Relaxed point defects in Nb2B3 (Cmcm)

Each is one defect in a periodic cell, named by the atoms that it adds and removes. Nearby atoms may have rearranged, and its site needn't be the most stable one. Unless it was free, the lattice is the bulk crystal's, which may come from another functional.

Al in place of one B atom (AlB53Nb36), relaxed in r2SCAN:
90
Lattice="0 0 9.3836 4.9624 -9.7438 0 19.8497 -19.4876 0" pbc="T T T"
B 23.154 -26.014 0.782
Nb 19.85 -23.336 0.782
B 18.177 -21.722 0.782
B 18.194 -19.927 0.782
Nb 16.563 -18.176 0.782
Al 14.887 -16.145 0.782
Nb 11.578 -13.686 0.782
B 9.925 -11.995 0.782
B 6.618 -10.183 0.782
B 9.925 -10.192 0.782
Nb 4.962 -8.396 0.782
Nb 8.249 -8.432 0.782
B 6.62 -6.526 0.782
Nb 3.309 -3.942 0.782
B 1.672 -2.235 0.782
B 23.164 -26.983 2.349
B 9.925 -12.959 2.348
B 6.611 -7.495 2.349
Nb 4.962 -5.797 2.35
Nb 21.581 -25.253 2.423
B 18.189 -22.693 2.351
Nb 16.537 -20.834 2.352
Nb 19.85 -20.82 2.351
B 14.887 -19.056 2.363
B 18.2 -19.043 2.352
Nb 13.156 -15.509 2.423
Nb 8.275 -11.09 2.352
B 6.612 -9.299 2.352
B 1.661 -3.205 2.351
B 14.887 -17.297 2.472
B 23.182 -26.032 3.925
Nb 19.85 -23.43 3.909
B 18.193 -21.74 3.912
B 18.199 -19.939 3.911
Nb 16.555 -18.152 3.924
B 14.887 -16.272 3.935
Nb 11.577 -13.692 3.914
B 9.925 -11.998 3.913
B 6.613 -10.195 3.911
B 9.925 -10.201 3.918
Nb 4.962 -8.41 3.912
Nb 8.257 -8.409 3.924
B 6.593 -6.544 3.925
Nb 3.31 -3.948 3.914
B 1.656 -2.253 3.912
B 23.168 -26.989 5.474
Nb 21.514 -25.289 5.474
B 18.196 -22.705 5.474
Nb 16.545 -20.835 5.474
Nb 19.85 -20.837 5.474
B 18.207 -19.053 5.474
B 14.887 -19.045 5.474
B 14.887 -17.235 5.474
Nb 13.223 -15.545 5.474
B 9.925 -12.961 5.474
Nb 8.267 -11.091 5.474
B 6.605 -9.309 5.474
B 6.606 -7.501 5.474
Nb 4.962 -5.796 5.474
B 1.654 -3.217 5.474
B 23.182 -26.032 7.022
Nb 19.85 -23.43 7.039
B 18.193 -21.74 7.036
B 18.199 -19.939 7.036
Nb 16.555 -18.152 7.024
B 14.887 -16.272 7.013
Nb 11.577 -13.692 7.033
B 9.925 -11.998 7.034
B 6.613 -10.195 7.036
B 9.925 -10.201 7.03
Nb 4.962 -8.41 7.035
Nb 8.257 -8.409 7.024
B 6.593 -6.544 7.022
Nb 3.31 -3.948 7.033
B 1.656 -2.253 7.036
Nb 21.581 -25.253 8.524
B 14.887 -17.297 8.475
Nb 13.156 -15.509 8.524
B 23.164 -26.983 8.598
B 18.189 -22.693 8.597
Nb 16.537 -20.834 8.596
Nb 19.85 -20.82 8.597
B 14.887 -19.056 8.584
B 18.2 -19.043 8.596
B 9.925 -12.959 8.599
Nb 8.275 -11.09 8.596
B 6.612 -9.299 8.596
B 6.611 -7.495 8.598
Nb 4.962 -5.797 8.598
B 1.661 -3.205 8.597
